Relaxed surfaces of NbMnFe2Sn8 (P422)

Miller indices refer to the conventional cell with roughly a = 6.7 Å, c = 5.5 Å. A slab's termination, or an adsorbate's site, needn't be the most stable one. Unless it was free, the lattice is the bulk crystal's, which may come from another functional.

A (110) slab (4 Fe, 2 Mn, 2 Nb and 16 Sn atoms, net moment 13.8 μB), relaxed in RPBE with the first 12 atoms held:
24
Lattice="5.4583 0 0 0 9.667 0 0 0 22.9784" pbc="T T F"
Sn 1.317 2.268 6.014
Sn 4.142 7.399 6.014
Nb 0 4.834 7.039
Fe 0 0 7.104
Fe 2.729 0 7.132
Mn 2.729 4.834 7.085
Sn 4.059 2.316 7.428
Sn 1.399 7.351 7.428
Sn 1.359 0.867 9.342
Sn 4.099 8.8 9.342
Sn 1.359 3.967 9.505
Sn 4.099 5.7 9.505
Sn 4.09 2.518 11.076
Sn 1.369 7.149 11.076
Nb 0 0 11.805
Mn 2.729 0 11.822
Fe 0 4.834 11.833
Fe 2.729 4.834 11.76
Sn 1.375 2.516 12.738
Sn 4.083 7.151 12.738
Sn 4.049 4.017 14.223
Sn 1.41 5.65 14.223
Sn 4.02 0.84 14.304
Sn 1.438 8.827 14.304

A (110) slab with H added as an adsorbate (4 Fe, 1 H, 2 Mn, 2 Nb and 16 Sn atoms, net moment 13.6 μB), relaxed in RPBE with the first 12 atoms held:
25
Lattice="5.4583 0 0 0 9.667 0 0 0 22.9784" pbc="T T F"
Sn 4.016 0.839 6.166
Sn 1.442 8.828 6.166
Sn 4.058 4.005 6.257
Sn 1.4 5.662 6.257
Sn 1.377 2.514 7.782
Sn 4.081 7.153 7.782
Nb 0 0 8.638
Mn 2.729 0 8.638
Fe 0 4.834 8.638
Fe 2.729 4.834 8.638
Sn 4.099 2.498 9.505
Sn 1.359 7.169 9.505
Sn 1.341 3.991 11.03
Sn 4.095 5.713 10.996
Sn 1.374 0.919 11.055
Sn 4.083 8.777 11.093
Sn 4.065 2.337 12.797
Sn 1.405 7.364 12.958
Fe 2.71 0.047 13.271
Fe 0.026 0.061 13.292
Mn 2.744 4.818 13.486
Nb 5.379 4.896 13.51
Sn 1.314 2.31 14.337
Sn 4.153 7.572 14.411
H 3.978 4.434 14.727

A (110) slab (4 Fe, 2 Mn, 2 Nb and 16 Sn atoms, net moment 13.6 μB), relaxed in RPBE with the first 12 atoms held:
24
Lattice="5.4583 0 0 0 9.667 0 0 0 22.9784" pbc="T T F"
Sn 4.016 0.839 6.166
Sn 1.442 8.828 6.166
Sn 4.058 4.005 6.257
Sn 1.4 5.662 6.257
Sn 1.377 2.514 7.782
Sn 4.081 7.153 7.782
Nb 0 0 8.638
Mn 2.729 0 8.638
Fe 0 4.834 8.638
Fe 2.729 4.834 8.638
Sn 4.099 2.498 9.505
Sn 1.359 7.169 9.505
Sn 1.352 3.967 10.973
Sn 4.107 5.717 10.973
Sn 1.379 0.892 11.1
Sn 4.081 8.78 11.101
Sn 4.065 2.327 13.027
Sn 1.398 7.364 13.037
Fe 2.738 0.011 13.318
Fe 5.452 0.008 13.336
Nb 0.003 4.844 13.433
Mn 2.727 4.842 13.383
Sn 1.324 2.273 14.436
Sn 4.138 7.41 14.442
